Relaxed structures from a DFT study of the etch step (*Si)SnF3 + HF(g) → *SiH + SnF4(g) (HF breaking the last Sn-Si back bond; once the site has reacted with 2 F2; Sn in place of the reacting Si atom) on Si(100)-(2×1), with one F on each dimer atom

They can include metastable forms, forms that only their symmetry keeps from distorting, and reference structures, such as a clean host or a free molecule. Many lattices were held, and may come from another functional. Learned potentials proposed many of the starting structures, and made any amorphous part.

A slab (13 F, 17 H, 55 Si and 1 Sn atoms), relaxed in r2SCAN+rVV10 with the first 32 atoms held:
86
Lattice="10.8715 0 0 0 10.8715 0 0 0 25" pbc="T T F"
H 0.81 0.81 6
H 6.24 0.8 6
H 1.91 1.91 6
H 7.35 1.91 6
H 3.52 3.52 6
H 8.96 3.52 6
H 4.63 4.63 6
H 10.07 4.63 6
H 0.8 6.24 6
H 6.24 6.24 6
H 1.91 7.35 6
H 7.35 7.35 6
H 3.52 8.96 6
H 8.96 8.96 6
H 4.63 10.07 6
H 10.07 10.07 6
Si 0 0 6.93
Si 5.44 0 6.93
Si 2.72 2.72 6.93
Si 8.15 2.72 6.93
Si 0 5.44 6.93
Si 5.44 5.44 6.93
Si 2.72 8.15 6.93
Si 8.15 8.15 6.93
Si 4.08 1.36 8.29
Si 9.51 1.36 8.29
Si 1.36 4.08 8.29
Si 6.79 4.08 8.29
Si 4.08 6.79 8.29
Si 9.51 6.79 8.29
Si 1.36 9.51 8.29
Si 6.79 9.51 8.29
Si 8.123 0.019 9.647
Si 0.003 2.732 9.644
Si 8.188 5.408 9.626
Si 0.021 8.118 9.644
Si 5.416 8.171 9.639
Si 2.729 0 9.656
Si 5.435 2.705 9.653
Si 2.696 5.451 9.653
Si 6.837 6.809 10.895
Si 9.518 9.507 10.912
Si 1.39 1.406 10.986
Si 4.067 4.088 10.964
Si 9.525 4.068 11.041
Si 6.76 1.355 11.069
Si 1.351 6.771 11.087
Si 4.063 9.502 11.054
Si 5.494 5.449 12.205
Si 0.005 10.864 12.224
Si 8.161 8.159 12.257
Si 8.153 2.723 12.405
Si 2.739 2.778 12.386
Si 10.838 5.42 12.484
Si 2.703 8.153 12.459
Si 5.382 10.863 12.464
Si 9.472 1.219 13.64
Si 4.272 6.829 13.631
Si 6.788 4.158 13.681
Si 9.435 6.842 13.744
Si 6.817 9.445 13.701
Si 1.282 9.568 13.711
Si 3.974 1.372 13.804
Si 1.218 3.906 13.8
F 3.577 5.636 14.525
Si 0.311 2.059 14.935
Si 10.318 8.687 14.875
Si 8.595 10.345 14.898
Si 2.129 0.469 15.003
Si 5.491 2.714 14.987
Si 7.651 5.937 14.972
Si 5.972 7.681 14.973
F 6.519 1.713 15.69
F 1.961 7.236 15.789
F 4.807 3.576 16.132
Sn 1.992 4.692 16.164
F 10.556 2.492 16.344
H 1.287 7.488 16.404
F 5.547 8.113 16.449
F 10.687 8.376 16.434
F 8.314 10.677 16.435
F 8.019 5.51 16.464
F 2.505 10.827 16.466
F 2.256 2.816 16.715
F 0.357 5.4 16.93
F 3.25 5.465 17.36

A slab (13 F, 17 H, 55 Si and 1 Sn atoms), relaxed in r2SCAN+rVV10 with the first 32 atoms held:
86
Lattice="10.8715 0 0 0 10.8715 0 0 0 25" pbc="T T F"
H 0.81 0.81 6
H 6.24 0.8 6
H 1.91 1.91 6
H 7.35 1.91 6
H 3.52 3.52 6
H 8.96 3.52 6
H 4.63 4.63 6
H 10.07 4.63 6
H 0.8 6.24 6
H 6.24 6.24 6
H 1.91 7.35 6
H 7.35 7.35 6
H 3.52 8.96 6
H 8.96 8.96 6
H 4.63 10.07 6
H 10.07 10.07 6
Si 0 0 6.93
Si 5.44 0 6.93
Si 2.72 2.72 6.93
Si 8.15 2.72 6.93
Si 0 5.44 6.93
Si 5.44 5.44 6.93
Si 2.72 8.15 6.93
Si 8.15 8.15 6.93
Si 4.08 1.36 8.29
Si 9.51 1.36 8.29
Si 1.36 4.08 8.29
Si 6.79 4.08 8.29
Si 4.08 6.79 8.29
Si 9.51 6.79 8.29
Si 1.36 9.51 8.29
Si 6.79 9.51 8.29
Si 5.452 2.702 9.648
Si 10.87 2.73 9.635
Si 8.148 5.426 9.627
Si 2.696 5.46 9.649
Si 0.024 8.132 9.648
Si 8.131 0.018 9.651
Si 5.417 8.166 9.651
Si 2.744 10.843 9.654
Si 1.383 1.367 10.947
Si 4.076 4.087 10.936
Si 9.522 9.513 10.933
Si 9.483 4.068 10.996
Si 6.797 6.802 10.952
Si 6.781 1.361 11.075
Si 1.361 6.791 11.084
Si 4.072 9.48 11.087
Si 0.019 0.002 12.253
Si 2.743 2.742 12.29
Si 5.442 5.416 12.277
Si 8.164 8.162 12.273
Si 8.176 2.729 12.427
Si 10.776 5.445 12.38
Si 5.405 0.006 12.461
Si 2.718 8.126 12.525
Si 1.201 3.935 13.594
Si 9.566 1.298 13.698
Si 6.818 4.174 13.712
Si 9.479 6.87 13.747
Si 6.894 9.529 13.71
Si 1.31 9.589 13.745
Si 4.011 1.425 13.772
Si 4.302 6.824 13.759
H 2.041 4.926 14.346
Si 10.382 8.683 14.936
Si 8.692 10.385 14.925
Si 2.197 0.518 14.975
Si 0.443 2.184 14.967
Si 5.57 2.687 15.014
F 3.856 5.748 14.998
Si 7.701 5.974 14.972
Si 6.068 7.759 14.959
F 1.911 7.266 15.333
F 6.61 1.582 15.531
F 0.017 5.387 16.151
F 5.034 3.409 16.315
Sn 1.92 5.59 16.323
F 10.817 2.527 16.442
F 5.599 8.119 16.447
F 2.586 0.121 16.474
F 2.43 3.745 16.468
F 8.014 5.544 16.477
F 10.644 8.369 16.485
F 8.381 10.69 16.463
F 2.572 6.254 17.963

A slab (13 F, 17 H, 55 Si and 1 Sn atoms), relaxed in r2SCAN+rVV10 with the first 32 atoms held:
86
Lattice="10.8715 0 0 0 10.8715 0 0 0 25" pbc="T T F"
H 0.81 0.81 6
H 6.24 0.8 6
H 1.91 1.91 6
H 7.35 1.91 6
H 3.52 3.52 6
H 8.96 3.52 6
H 4.63 4.63 6
H 10.07 4.63 6
H 0.8 6.24 6
H 6.24 6.24 6
H 1.91 7.35 6
H 7.35 7.35 6
H 3.52 8.96 6
H 8.96 8.96 6
H 4.63 10.07 6
H 10.07 10.07 6
Si 0 0 6.93
Si 5.44 0 6.93
Si 2.72 2.72 6.93
Si 8.15 2.72 6.93
Si 0 5.44 6.93
Si 5.44 5.44 6.93
Si 2.72 8.15 6.93
Si 8.15 8.15 6.93
Si 4.08 1.36 8.29
Si 9.51 1.36 8.29
Si 1.36 4.08 8.29
Si 6.79 4.08 8.29
Si 4.08 6.79 8.29
Si 9.51 6.79 8.29
Si 1.36 9.51 8.29
Si 6.79 9.51 8.29
Si 0.004 2.731 9.643
Si 5.448 2.698 9.648
Si 8.173 5.415 9.618
Si 2.693 5.453 9.649
Si 0.018 8.126 9.648
Si 5.416 8.173 9.644
Si 8.128 0.015 9.65
Si 2.733 10.864 9.661
Si 4.088 4.097 10.938
Si 6.842 6.821 10.906
Si 9.523 9.515 10.932
Si 1.392 1.402 10.986
Si 9.496 4.061 11.015
Si 6.768 1.349 11.073
Si 1.344 6.771 11.084
Si 4.059 9.489 11.072
Si 5.496 5.449 12.201
Si 0.015 0.001 12.25
Si 8.176 8.155 12.28
Si 8.163 2.715 12.416
Si 2.786 2.771 12.351
Si 10.784 5.426 12.436
Si 2.701 8.125 12.481
Si 5.389 10.864 12.469
Si 9.486 1.228 13.684
Si 1.181 3.865 13.67
Si 6.797 4.164 13.67
Si 4.267 6.789 13.659
Si 6.827 9.455 13.711
Si 1.284 9.55 13.722
Si 3.999 1.391 13.813
Si 9.448 6.849 13.792
F 3.698 5.534 14.593
Si 0.365 2.066 14.941
Si 8.615 10.328 14.919
Si 2.169 0.44 14.985
Si 5.518 2.738 15.008
Si 7.642 5.938 14.979
Si 5.973 7.684 14.963
Si 10.359 8.68 14.951
F 1.988 7.234 15.462
F 6.551 1.717 15.677
Sn 1.573 5.343 15.737
F 4.903 3.599 16.192
F 10.611 5.654 16.283
F 10.773 2.606 16.377
F 5.535 8.078 16.45
F 8.312 10.675 16.45
F 2.556 10.805 16.446
F 7.885 5.484 16.487
F 10.654 8.475 16.506
F 2.583 2.58 16.927
H 2.72 3.416 17.354
F 2.497 5.032 17.414

A slab (13 F, 17 H, 55 Si and 1 Sn atoms), relaxed in r2SCAN+rVV10 with the first 32 atoms held:
86
Lattice="10.8715 0 0 0 10.8715 0 0 0 25" pbc="T T F"
H 0.81 0.81 6
H 6.24 0.8 6
H 1.91 1.91 6
H 7.35 1.91 6
H 3.52 3.52 6
H 8.96 3.52 6
H 4.63 4.63 6
H 10.07 4.63 6
H 0.8 6.24 6
H 6.24 6.24 6
H 1.91 7.35 6
H 7.35 7.35 6
H 3.52 8.96 6
H 8.96 8.96 6
H 4.63 10.07 6
H 10.07 10.07 6
Si 0 0 6.93
Si 5.44 0 6.93
Si 2.72 2.72 6.93
Si 8.15 2.72 6.93
Si 0 5.44 6.93
Si 5.44 5.44 6.93
Si 2.72 8.15 6.93
Si 8.15 8.15 6.93
Si 4.08 1.36 8.29
Si 9.51 1.36 8.29
Si 1.36 4.08 8.29
Si 6.79 4.08 8.29
Si 4.08 6.79 8.29
Si 9.51 6.79 8.29
Si 1.36 9.51 8.29
Si 6.79 9.51 8.29
Si 2.714 0.027 9.619
Si 8.132 0.014 9.649
Si 5.431 8.15 9.63
Si 5.445 2.701 9.655
Si 10.858 2.74 9.652
Si 8.187 5.405 9.651
Si 2.692 5.455 9.654
Si 0.017 8.118 9.653
Si 6.811 6.777 10.94
Si 9.511 9.5 10.935
Si 4.087 9.556 10.949
Si 1.36 1.388 10.973
Si 4.07 4.088 10.953
Si 6.789 1.362 11.073
Si 9.536 4.074 11.094
Si 1.364 6.787 11.096
Si 2.758 2.729 12.329
Si 5.424 5.445 12.278
Si 8.168 8.121 12.272
Si 2.722 8.288 12.334
Si 10.858 10.87 12.259
Si 5.433 10.806 12.406
Si 8.135 2.735 12.463
Si 0.019 5.413 12.543
Si 4.155 6.942 13.576
Si 9.447 1.208 13.702
Si 3.982 1.272 13.69
Si 6.797 9.372 13.713
Si 1.275 9.538 13.713
Si 1.294 3.813 13.814
Si 6.71 4.134 13.758
Si 9.425 6.804 13.78
F 2.899 6.02 14.11
Si 0.352 2.016 14.944
Si 10.338 8.639 14.917
Si 8.586 10.279 14.913
Si 2.167 0.42 14.965
Si 5.469 2.53 14.96
Si 7.598 5.924 15.003
Si 5.871 7.625 15.01
F 6.576 1.553 15.57
F 2.716 8.234 15.757
Sn 2.474 4.634 16.083
F 4.638 3.045 16.229
F 4.188 5.559 16.234
H 2.215 7.531 16.185
F 10.851 2.509 16.426
F 2.602 0.124 16.469
F 8.015 5.511 16.489
F 1.443 6.264 16.508
F 5.565 8.133 16.485
F 10.691 8.404 16.458
F 8.311 10.597 16.455
F 2.365 3.75 17.768

A slab (13 F, 17 H, 55 Si and 1 Sn atoms), relaxed in r2SCAN+rVV10 with the first 32 atoms held:
86
Lattice="10.8715 0 0 0 10.8715 0 0 0 25" pbc="T T F"
H 0.81 0.81 6
H 6.24 0.8 6
H 1.91 1.91 6
H 7.35 1.91 6
H 3.52 3.52 6
H 8.96 3.52 6
H 4.63 4.63 6
H 10.07 4.63 6
H 0.8 6.24 6
H 6.24 6.24 6
H 1.91 7.35 6
H 7.35 7.35 6
H 3.52 8.96 6
H 8.96 8.96 6
H 4.63 10.07 6
H 10.07 10.07 6
Si 0 0 6.93
Si 5.44 0 6.93
Si 2.72 2.72 6.93
Si 8.15 2.72 6.93
Si 0 5.44 6.93
Si 5.44 5.44 6.93
Si 2.72 8.15 6.93
Si 8.15 8.15 6.93
Si 4.08 1.36 8.29
Si 9.51 1.36 8.29
Si 1.36 4.08 8.29
Si 6.79 4.08 8.29
Si 4.08 6.79 8.29
Si 9.51 6.79 8.29
Si 1.36 9.51 8.29
Si 6.79 9.51 8.29
Si 2.727 0.007 9.648
Si 8.13 0.013 9.647
Si 5.444 2.701 9.645
Si 10.866 2.737 9.649
Si 8.175 5.414 9.638
Si 2.695 5.453 9.648
Si 0.02 8.12 9.643
Si 5.424 8.163 9.642
Si 4.084 4.093 10.942
Si 6.823 6.801 10.934
Si 9.515 9.498 10.922
Si 1.379 1.402 10.984
Si 4.074 9.519 11.028
Si 6.773 1.354 11.063
Si 9.515 4.073 11.055
Si 1.357 6.781 11.079
Si 5.453 5.445 12.247
Si -0.001 10.859 12.236
Si 2.78 2.761 12.345
Si 8.184 8.134 12.284
Si 8.135 2.725 12.426
Si 2.713 8.19 12.418
Si 5.418 10.845 12.448
Si 10.839 5.436 12.48
Si 4.226 6.873 13.641
Si 9.445 1.201 13.653
Si 1.236 3.873 13.723
Si 6.757 4.15 13.712
Si 6.835 9.429 13.713
Si 1.287 9.553 13.712
Si 4.004 1.348 13.763
Si 9.456 6.827 13.801
F 3.354 5.809 14.533
Si 0.341 2.039 14.849
Si 10.372 8.657 14.944
Si 8.615 10.311 14.929
Si 2.159 0.459 14.953
Si 5.375 2.773 15.016
Si 7.641 5.925 14.985
Si 5.971 7.664 14.967
F 2.946 8.37 15.623
F 6.321 1.891 15.944
F 4.458 3.666 15.979
Sn 1.598 4.837 16.139
F 10.642 5.523 16.184
F 10.812 2.552 16.326
H 2.705 7.665 16.254
F 8.283 10.712 16.439
F 2.509 0.178 16.482
F 7.889 5.496 16.5
F 5.621 8.049 16.477
F 10.8 8.385 16.46
F 2.355 6.461 16.949
F 2.003 3.78 17.67

A slab (9 F, 17 H and 55 Si atoms), relaxed in r2SCAN+rVV10 with the first 32 atoms held:
81
Lattice="10.8715 0 0 0 10.8715 0 0 0 25" pbc="T T F"
H 0.81 0.81 6
H 6.24 0.8 6
H 1.91 1.91 6
H 7.35 1.91 6
H 3.52 3.52 6
H 8.96 3.52 6
H 4.63 4.63 6
H 10.07 4.63 6
H 0.8 6.24 6
H 6.24 6.24 6
H 1.91 7.35 6
H 7.35 7.35 6
H 3.52 8.96 6
H 8.96 8.96 6
H 4.63 10.07 6
H 10.07 10.07 6
Si 0 0 6.93
Si 5.44 0 6.93
Si 2.72 2.72 6.93
Si 8.15 2.72 6.93
Si 0 5.44 6.93
Si 5.44 5.44 6.93
Si 2.72 8.15 6.93
Si 8.15 8.15 6.93
Si 4.08 1.36 8.29
Si 9.51 1.36 8.29
Si 1.36 4.08 8.29
Si 6.79 4.08 8.29
Si 4.08 6.79 8.29
Si 9.51 6.79 8.29
Si 1.36 9.51 8.29
Si 6.79 9.51 8.29
Si 8.133 0.019 9.644
Si 5.454 2.705 9.648
Si 10.86 2.734 9.641
Si 2.701 5.454 9.647
Si 0.026 8.127 9.643
Si 5.421 8.159 9.645
Si 2.734 10.859 9.638
Si 8.151 5.422 9.655
Si 1.369 1.365 10.943
Si 4.071 4.075 10.942
Si 9.516 9.506 10.92
Si 9.512 4.078 11.042
Si 6.759 6.778 10.98
Si 4.088 9.516 11.037
Si 6.798 1.37 11.068
Si 1.37 6.791 11.075
Si 10.866 0.003 12.251
Si 2.733 2.722 12.279
Si 5.37 5.418 12.337
Si 8.163 8.149 12.252
Si 8.168 2.735 12.449
Si 10.865 5.419 12.438
Si 2.733 8.185 12.44
Si 5.44 10.861 12.435
Si 9.561 1.299 13.722
Si 4.021 1.378 13.716
Si 1.341 3.956 13.699
Si 6.777 4.16 13.737
Si 9.481 6.851 13.708
Si 6.913 9.511 13.701
Si 1.313 9.579 13.708
Si 4.213 6.913 13.766
H 2.194 4.697 14.65
Si 2.212 0.49 14.939
Si 0.476 2.176 14.932
Si 7.694 5.973 14.945
Si 6.053 7.751 14.941
Si 10.394 8.655 14.905
Si 8.697 10.374 14.929
Si 5.407 2.753 15.014
F 3.38 6.274 14.993
F 6.354 1.803 15.881
F 4.526 3.604 16.03
F 2.611 0.092 16.439
F 0.098 2.579 16.437
F 8.084 5.566 16.445
F 5.634 8.133 16.44
F 10.778 8.259 16.41
F 8.343 10.692 16.457

A slab (9 F, 17 H and 55 Si atoms), relaxed in r2SCAN+rVV10 with the first 32 atoms held:
81
Lattice="10.8715 0 0 0 10.8715 0 0 0 25" pbc="T T F"
H 0.81 0.81 6
H 6.24 0.8 6
H 1.91 1.91 6
H 7.35 1.91 6
H 3.52 3.52 6
H 8.96 3.52 6
H 4.63 4.63 6
H 10.07 4.63 6
H 0.8 6.24 6
H 6.24 6.24 6
H 1.91 7.35 6
H 7.35 7.35 6
H 3.52 8.96 6
H 8.96 8.96 6
H 4.63 10.07 6
H 10.07 10.07 6
Si 0 0 6.93
Si 5.44 0 6.93
Si 2.72 2.72 6.93
Si 8.15 2.72 6.93
Si 0 5.44 6.93
Si 5.44 5.44 6.93
Si 2.72 8.15 6.93
Si 8.15 8.15 6.93
Si 4.08 1.36 8.29
Si 9.51 1.36 8.29
Si 1.36 4.08 8.29
Si 6.79 4.08 8.29
Si 4.08 6.79 8.29
Si 9.51 6.79 8.29
Si 1.36 9.51 8.29
Si 6.79 9.51 8.29
Si 8.132 0.019 9.644
Si 5.454 2.704 9.648
Si 10.86 2.734 9.64
Si 2.7 5.455 9.647
Si 0.026 8.127 9.644
Si 5.421 8.159 9.645
Si 2.735 10.858 9.639
Si 8.151 5.422 9.654
Si 1.369 1.364 10.942
Si 4.069 4.075 10.94
Si 9.515 9.506 10.921
Si 9.511 4.077 11.042
Si 6.761 6.778 10.979
Si 4.088 9.515 11.039
Si 6.796 1.369 11.069
Si 1.369 6.791 11.076
Si 10.866 0.003 12.251
Si 2.73 2.724 12.279
Si 5.37 5.418 12.332
Si 8.161 8.148 12.253
Si 8.167 2.734 12.448
Si 10.863 5.419 12.437
Si 2.732 8.183 12.441
Si 5.437 10.862 12.438
Si 9.559 1.298 13.721
Si 4.014 1.378 13.716
Si 1.338 3.957 13.698
Si 6.774 4.157 13.733
Si 9.478 6.847 13.71
Si 6.911 9.511 13.703
Si 1.31 9.577 13.709
Si 4.216 6.911 13.764
H 2.187 4.699 14.652
Si 2.206 0.489 14.942
Si 0.472 2.177 14.933
Si 7.69 5.967 14.944
Si 6.055 7.749 14.942
Si 10.391 8.651 14.905
Si 8.698 10.372 14.93
Si 5.414 2.741 15.012
F 3.392 6.261 14.991
F 6.373 1.773 15.846
F 4.557 3.577 16.06
F 2.611 0.089 16.441
F 0.089 2.59 16.434
F 8.076 5.56 16.445
F 5.639 8.126 16.443
F 10.777 8.257 16.41
F 8.352 10.688 16.46
